Relaxed structures from a DFT study of the reaction MoO2(acac)2* → MoO2(CH3C(O)CC(CH3)O)(acac)* + H* on Mo(110) precovered with 11.4 Si per nm²

They can include metastable forms and reference structures, such as a clean host or a free molecule. Learned potentials proposed many of the starting structures, and made any amorphous part.

A slab (Mo100Si20), relaxed in rev-vdW-DF2 with the first 50 atoms held:
120
Lattice="13.6343 0 0 -4.5448 12.8545 0 0 0 30" pbc="T T F"
Mo 0 0 6
Mo 2.727 0 6
Mo 5.454 0 6
Mo 8.181 0 6
Mo 10.907 0 6
Mo -0.909 2.571 6
Mo 1.818 2.571 6
Mo 4.545 2.571 6
Mo 7.272 2.571 6
Mo 9.998 2.571 6
Mo -1.818 5.142 6
Mo 0.909 5.142 6
Mo 3.636 5.142 6
Mo 6.363 5.142 6
Mo 9.089 5.142 6
Mo -2.727 7.713 6
Mo 0 7.713 6
Mo 2.727 7.713 6
Mo 5.454 7.713 6
Mo 8.181 7.713 6
Mo -3.636 10.284 6
Mo -0.909 10.284 6
Mo 1.818 10.284 6
Mo 4.545 10.284 6
Mo 7.272 10.284 6
Mo 0.909 1.286 8.226
Mo 3.636 1.286 8.226
Mo 6.363 1.286 8.226
Mo 9.089 1.286 8.226
Mo 11.816 1.286 8.226
Mo 0 3.856 8.226
Mo 2.727 3.856 8.226
Mo 5.454 3.856 8.226
Mo 8.181 3.856 8.226
Mo 10.907 3.856 8.226
Mo -0.909 6.427 8.226
Mo 1.818 6.427 8.226
Mo 4.545 6.427 8.226
Mo 7.272 6.427 8.226
Mo 9.999 6.427 8.226
Mo -1.818 8.998 8.226
Mo 0.909 8.998 8.226
Mo 3.636 8.998 8.226
Mo 6.363 8.998 8.226
Mo 9.089 8.998 8.226
Mo -2.727 11.569 8.226
Mo 0 11.569 8.226
Mo 2.727 11.569 8.226
Mo 5.454 11.569 8.226
Mo 8.181 11.569 8.226
Mo 10 2.549 10.445
Mo 12.721 2.549 10.447
Mo -1.814 5.146 10.437
Mo 0.91 5.14 10.424
Mo 3.641 5.143 10.446
Mo 6.366 5.144 10.427
Mo 9.095 5.14 10.426
Mo -0.005 7.713 10.445
Mo 2.727 7.714 10.424
Mo 5.45 7.709 10.438
Mo 8.175 7.715 10.425
Mo 10.904 7.71 10.428
Mo 4.549 10.306 10.447
Mo 7.269 10.305 10.445
Mo 0.004 0.004 10.459
Mo 2.728 0 10.463
Mo 5.453 0.001 10.463
Mo 10.908 0 10.454
Mo 4.544 2.548 10.454
Mo 7.27 2.548 10.451
Mo 1.823 2.557 10.463
Mo -3.634 10.307 10.451
Mo -0.908 10.307 10.454
Mo 1.813 10.298 10.463
Mo 3.632 12.85 10.459
Mo 0.024 3.869 12.61
Mo 2.759 3.883 12.639
Mo 5.504 3.881 12.623
Mo 8.226 3.866 12.606
Mo 10.944 3.881 12.627
Mo 1.818 6.427 12.637
Mo 7.278 6.427 12.641
Mo 9.993 6.427 12.645
Mo -1.868 8.974 12.623
Mo 0.876 8.972 12.639
Mo 3.612 8.985 12.611
Mo 6.326 8.974 12.628
Mo 9.045 8.989 12.606
Mo 0.88 1.267 12.674
Mo 3.609 1.277 12.671
Mo 6.334 1.267 12.68
Mo 9.063 1.262 12.656
Mo 11.781 1.27 12.669
Mo -0.905 6.437 12.691
Mo 4.541 6.418 12.694
Mo -2.698 11.588 12.679
Mo 0.027 11.579 12.671
Mo 2.756 11.588 12.674
Mo 5.49 11.584 12.669
Mo 8.207 11.592 12.655
Si 10.106 2.435 14.646
Si 4.65 2.461 14.65
Si -1.013 10.387 14.648
Si 7.166 10.417 14.645
Si -0.761 2.386 14.661
Si 7.467 2.382 14.656
Si 1.939 2.476 14.657
Si 1.399 4.954 14.707
Si 2.237 7.901 14.702
Si 1.696 10.379 14.657
Si 4.395 10.47 14.661
Si 9.802 10.476 14.656
Si -1.107 4.815 14.844
Si 7.155 4.861 14.77
Si 9.835 4.912 14.803
Si 7.445 7.934 14.796
Si 10.103 8.001 14.777
Si 4.665 4.884 14.894
Si -1.044 7.962 14.895
Si 4.733 8.045 14.854
